Relaxed point defects in Sc4Si3 (I-43d)

Each is one defect in a periodic cell, named by the atoms that it adds and removes. Nearby atoms may have rearranged, and its site needn't be the most stable one. Unless it was free, the lattice is the bulk crystal's, which may come from another functional.

One Sc vacancy (Sc31Si24), relaxed in r2SCAN:
55
Lattice="-8.1887 -8.1887 0 -8.1887 0 8.1887 16.3775 16.3775 -16.3775" pbc="T T T"
Sc 13.782 14.879 -14.905
Sc 10.804 10.804 -13.762
Si 8.181 10.338 -13.205
Si 6.164 7.193 -12.295
Si 10.243 13.341 -12.275
Sc 4.671 4.671 -11.707
Sc 3.526 7.65 -11.665
Sc 6.699 9.671 -10.796
Sc 9.668 10.804 -10.789
Si 7.171 12.281 -10.245
Sc 6.703 6.703 -9.675
Sc 9.661 13.782 -9.687
Si 4.083 6.164 -9.185
Sc 4.711 11.705 -8.761
Sc 3.303 8.762 -8.639
Si 2.068 3.066 -8.189
Si 6.079 9.182 -8.199
Sc 0.527 0.527 -7.662
Sc -0.543 3.545 -7.632
Si 0.036 6.233 -7.293
Sc 2.616 5.586 -6.717
Sc 5.581 6.699 -6.707
Si 5.152 12.291 -6.134
Si 3.173 8.181 -6.039
Sc -2.6 1.48 -5.573
Sc 2.617 2.617 -5.571
Si 0 2.068 -5.123
Sc 0.573 7.739 -4.886
Sc -0.539 4.712 -4.663
Si -2.056 -1.018 -4.096
Si 2.059 5.133 -4.108
Sc -3.528 -3.528 -3.528
Sc -4.673 -0.573 -3.478
Si -4.087 2.054 -3.037
Sc -1.498 1.472 -2.596
Sc 1.471 2.616 -2.603
Si 0.993 8.179 -2.11
Si -0.996 4.083 -2.025
Sc -1.486 -1.486 -1.486
Sc 1.482 5.581 -1.489
Si -4.096 -2.056 -1.018
Sc -4.643 0.557 -0.543
Sc -3.476 3.526 -0.539
Si -6.039 -5.016 -0.007
Si -1.956 0.895 0.036
Sc -8.639 -4.886 0.573
Si -8.199 -2.11 0.993
Sc -5.573 -2.6 1.48
Si -5.123 0 2.068
Si -3.055 4.08 2.059
Sc -10.792 -6.717 2.616
Sc -8.761 -3.478 3.516
Sc -7.632 -0.543 3.545
Si -12.297 -6.13 5.133
Si -7.293 0.036 6.233

One Si vacancy (Sc32Si23), relaxed in r2SCAN:
55
Lattice="-8.1887 -8.1887 0 -8.1887 0 8.1887 16.3775 16.3775 -16.3775" pbc="T T T"
Sc 8.663 8.782 -15.84
Sc 13.776 14.902 -14.912
Si 8.228 10.205 -13.322
Si 6.099 7.157 -12.277
Si 10.241 13.289 -12.28
Sc 4.66 4.674 -11.706
Sc 11.691 15.821 -11.709
Sc 6.693 9.67 -10.774
Sc 9.672 10.786 -10.812
Si 7.165 12.283 -10.236
Sc 1.483 5.591 -9.66
Si 4.091 6.16 -9.144
Sc 3.493 8.746 -8.746
Sc 4.658 11.707 -8.739
Si 2.053 3.088 -8.192
Si 6.102 9.197 -8.158
Sc 0.554 0.582 -7.617
Sc -0.552 3.556 -7.622
Si 0.04 6.173 -7.15
Sc 2.649 5.584 -6.699
Sc 5.667 6.679 -6.734
Si 5.137 12.289 -6.133
Sc 2.649 10.793 -5.585
Sc -2.521 1.509 -5.549
Si 0.042 2.053 -5.11
Sc -0.57 4.654 -4.661
Sc 0.474 7.596 -4.632
Si -2.087 -1.009 -4.125
Si 2.051 5.186 -4.113
Sc -3.53 -3.518 -3.544
Sc 3.493 7.632 -3.537
Si -4.098 2.029 -3.139
Sc -1.477 1.481 -2.607
Sc 1.482 2.625 -2.627
Si -1.024 4.094 -2.047
Si 1.004 8.18 -2.041
Sc -6.707 -2.625 -1.467
Sc -1.496 -1.481 -1.509
Sc -1.477 6.708 -1.488
Si -4.1 -2.051 -1.041
Sc -4.687 0.557 -0.575
Sc -3.529 3.514 -0.577
Si -6.138 -5.186 0.019
Si -2.089 1.031 -0.006
Sc -0.57 3.535 0.566
Si -8.147 -2.053 1.016
Sc -5.549 -2.622 1.491
Si -5.118 0 2.047
Si -3.051 4.088 2.038
Sc -10.79 -6.713 2.629
Sc -5.549 2.622 2.604
Sc -8.74 -3.556 3.528
Sc -7.634 -0.582 3.523
Si -12.289 -6.138 5.135
Si -7.185 0.009 6.135
